Relaxed point defects in Si2Al15Ga16As31 (P1)

Each is one defect in a periodic cell, named by the atoms that it adds and removes. Nearby atoms may have rearranged, and its site needn't be the most stable one. Unless it was free, the lattice is the bulk crystal's, which may come from another functional.

Al in place of one Si atom (Al31As62Ga32Si3, charge -1), relaxed in r2SCAN:
128
Lattice="-11.3277 -11.3333 0.002 -11.3277 0.002 -11.3386 11.332 -11.3377 -0.0023" pbc="T T T"
Al -11.301 -22.64 -11.312
Ga -8.548 -19.887 -11.284
Al -5.662 -17.005 -11.333
Ga -8.483 -14.16 -11.307
Ga -2.825 -14.168 -11.332
Si -11.292 -11.302 -11.307
Ga -8.55 -8.557 -11.319
Ga -14.151 -8.494 -11.307
As -12.71 -12.716 -9.964
Si -9.944 -9.946 -9.95
Si -9.914 -21.254 -9.923
As -12.739 -18.418 -9.914
As -7.072 -18.422 -9.941
As -15.57 -15.575 -9.921
As -9.909 -15.594 -9.92
As -4.251 -15.584 -9.926
As -1.409 -12.757 -9.933
As -18.406 -12.747 -9.904
As -7.063 -12.746 -9.907
As -15.588 -9.914 -9.919
As -4.242 -9.918 -9.922
As -12.741 -7.066 -9.908
As -7.086 -7.1 -9.94
As -9.911 -4.245 -9.922
Ga -8.548 -22.619 -8.561
Ga -8.551 -11.314 -8.561
Al -11.298 -19.867 -8.534
Al -5.681 -19.831 -8.499
Ga -14.154 -17.005 -8.515
Ga -8.483 -17.023 -8.503
Ga -2.837 -16.995 -8.506
Al -16.996 -14.164 -8.511
Al -11.299 -14.16 -8.5
Al -5.661 -14.173 -8.504
Al 0.002 -14.162 -8.505
Ga -14.153 -11.302 -8.497
Ga -2.816 -11.339 -8.508
Al -11.329 -8.529 -8.531
Al -5.674 -8.506 -8.509
Ga -8.492 -5.677 -8.514
As -7.08 -21.27 -7.091
As -9.919 -18.422 -7.088
As -4.246 -18.422 -7.09
As -12.743 -15.577 -7.094
As -7.08 -15.584 -7.085
As -1.413 -15.586 -7.087
As -15.567 -12.755 -7.094
As -9.898 -12.751 -7.081
As -4.245 -12.753 -7.091
As 1.436 -12.758 -7.097
As -12.743 -9.905 -7.066
As -7.09 -9.933 -7.099
As -1.416 -9.909 -7.085
As -9.916 -7.092 -7.096
As -4.245 -7.09 -7.094
As -7.079 -4.251 -7.088
Ga -5.66 -22.655 -5.674
Al -8.487 -19.837 -5.686
Al -2.836 -19.834 -5.664
Ga -11.309 -17.001 -5.671
Ga -5.664 -17.005 -5.672
Al -14.154 -14.166 -5.668
Al -8.495 -14.171 -5.665
Al -2.835 -14.173 -5.676
Ga -11.323 -11.337 -5.663
Ga -5.664 -11.336 -5.673
Ga 0.008 -11.341 -5.696
Al -8.495 -8.507 -5.678
Al -2.829 -8.509 -5.672
Ga -11.327 -5.669 -5.672
Ga -5.662 -5.672 -5.675
Al -8.501 -2.83 -5.675
As -4.24 -21.255 -4.252
As -7.08 -18.422 -4.253
As -1.412 -18.42 -4.252
As -9.907 -15.584 -4.25
As -4.246 -15.586 -4.253
As -1.414 -12.752 -4.263
As -7.084 -12.747 -4.251
As 1.422 -9.923 -4.264
As -7.079 -7.087 -4.253
As -4.245 -4.253 -4.254
As 1.426 -15.581 -4.249
As -12.744 -12.753 -4.246
As 4.244 -12.754 -4.248
As -9.906 -9.915 -4.246
As -4.234 -9.919 -4.244
As -1.416 -7.092 -4.249
Al -2.829 -22.666 -2.835
Ga -5.654 -19.837 -2.838
Ga 0.006 -19.836 -2.823
Al -8.495 -17 -2.838
Al -2.835 -17.008 -2.839
Ga -11.313 -14.166 -2.83
Ga -5.673 -14.173 -2.838
Ga -0.017 -14.174 -2.841
Al -2.83 -11.358 -2.835
Al -8.495 -11.332 -2.819
Al 2.839 -11.308 -2.827
Ga -5.666 -8.514 -2.83
Ga 0.036 -8.495 -2.831
Al -8.503 -5.672 -2.833
Al -2.827 -5.668 -2.832
Ga -5.66 -2.829 -2.832
As -1.414 -21.265 -1.426
As -4.245 -18.417 -1.413
As 1.435 -18.421 -1.416
As -7.082 -15.588 -1.416
As -1.412 -15.597 -1.419
As 4.245 -15.582 -1.424
As 7.087 -12.752 -1.416
As -9.921 -12.748 -1.413
As -4.259 -12.747 -1.416
As 1.376 -12.724 -1.385
As -1.38 -9.959 -1.387
As -7.085 -9.901 -1.412
As 4.26 -9.906 -1.418
As -4.239 -7.092 -1.418
As 1.431 -7.074 -1.411
As -1.415 -4.249 -1.42
Ga -2.816 -19.839 -0.004
Al 0.006 -17.022 -0.003
Ga -8.493 -14.152 0.002
Ga -2.833 -14.169 -0.026
Al -5.688 -11.334 0.001
Al 5.667 -11.335 -0.002
Al 0 -5.664 -0.002
Al 5.66 -5.672 -0.002
